Relaxed crystal structures

CaSi2B2O8 (P21/c), relaxed in r2SCAN:
{"group": "P2_1/a", "cell": {"a": 8.209, "b": 8.691, "c": 7.674, "beta": 89.87}, "sites": [["Ca", "4e", 0.3904, 0.0861, 0.2433], ["B", "4e", 0.2635, 0.4153, 0.0601], ["Si", "4e", 0.0589, 0.1906, 0.9246], ["Si", "4e", 0.2739, 0.4192, 0.4311], ["B", "4e", 0.0648, 0.1984, 0.5565], ["O", "4e", 0.1925, 0.069, 1.0005], ["O", "4e", 0.1312, 0.365, 0.9426], ["O", "4e", 0.4022, 0.311, 0.055], ["O", "4e", 0.193, 0.0903, 0.4937], ["O", "4e", 0.1279, 0.3582, 0.5584], ["O", "4e", 0.4314, 0.3078, 0.4286], ["O", "4e", 0.4924, 0.654, 0.2723], ["O", "4e", 0.1923, 0.4152, 0.2371]]}

Li2BeSiO4 (I-4), relaxed in PBEsol:
{"group": "I-4", "cell": {"a": 4.324, "c": 7.536}, "sites": [["Si", "2a", 0, 0, 0], ["Li", "2b", 0, 0, 0.5], ["Be", "2c", 0, 0.5, 0.25], ["Li", "2d", 0, 0.5, 0.75], ["O", "8g", 0.187, 0.2489, 0.125]]}

NaSi3BO8 (P-1), relaxed in PBEsol:
{"group": "P-1", "cell": {"a": 7.473, "b": 7.219, "c": 6.838, "alpha": 107.02, "beta": 100.79, "gamma": 115.08}, "sites": [["Na", "2i", 0.2493, 0.2644, 0.1322], ["B", "2i", 0.852, 0.174, 0.2221], ["Si", "2i", 0.1971, 0.8159, 0.2091], ["Si", "2i", 0.6018, 0.8046, 0.32], ["Si", "2i", 0.8217, 0.5495, 0.3546], ["O", "2i", 0.872, 0.1429, 0.0043], ["O", "2i", 0.6118, 0.5729, 0.2747], ["O", "2i", 0.748, 0.9443, 0.2117], ["O", "2i", 0.9826, 0.6511, 0.2334], ["O", "2i", 0.7317, 0.2826, 0.273], ["O", "2i", 0.3495, 0.7073, 0.2035], ["O", "2i", 0.0722, 0.3076, 0.3818], ["O", "2i", 0.3262, 0.062, 0.4167]]}

Be2SiO4 (I-42d), relaxed in PBEsol:
{"group": "I-42d", "cell": {"a": 6.151, "c": 6.019}, "sites": [["Si", "4b", 0, 0, 0.5], ["Be", "8d", 0.1238, 0.25, 0.125], ["O", "16e", 0.2812, 0.4679, 0.1542]]}

Be2SiO4 (R-3), relaxed in PBEsol:
{"group": "R-3", "cell": {"a": 12.488, "c": 8.25}, "sites": [["Si", "18f", 0.1955, 0.9836, 0.75], ["Be", "18f", 0.194, 0.9839, 0.4156], ["Be", "18f", 0.1941, 0.982, 0.0844], ["O", "18f", 0.2093, 0.1213, 0.7503], ["O", "18f", 0.3343, 0.0006, 0.7499], ["O", "18f", 0.1218, 0.9115, 0.9158], ["O", "18f", 0.1217, 0.9128, 0.5841]]}

SrBe2Si2O7 (Pmn21), relaxed in PBEsol:
{"group": "Pmn2_1", "cell": {"a": 11.512, "b": 4.825, "c": 4.596}, "sites": [["Sr", "2a", 0, 0.317, 0.94], ["Si", "4b", 0.3727, 0.1709, 0.9413], ["Be", "4b", 0.2499, 0.6683, 0.9282], ["O", "2a", 0, 0.7098, 0.3229], ["O", "4b", 0.3664, 0.8445, 0.8622], ["O", "4b", 0.3697, 0.2256, 0.2887], ["O", "4b", 0.2283, 0.6418, 0.2835]]}
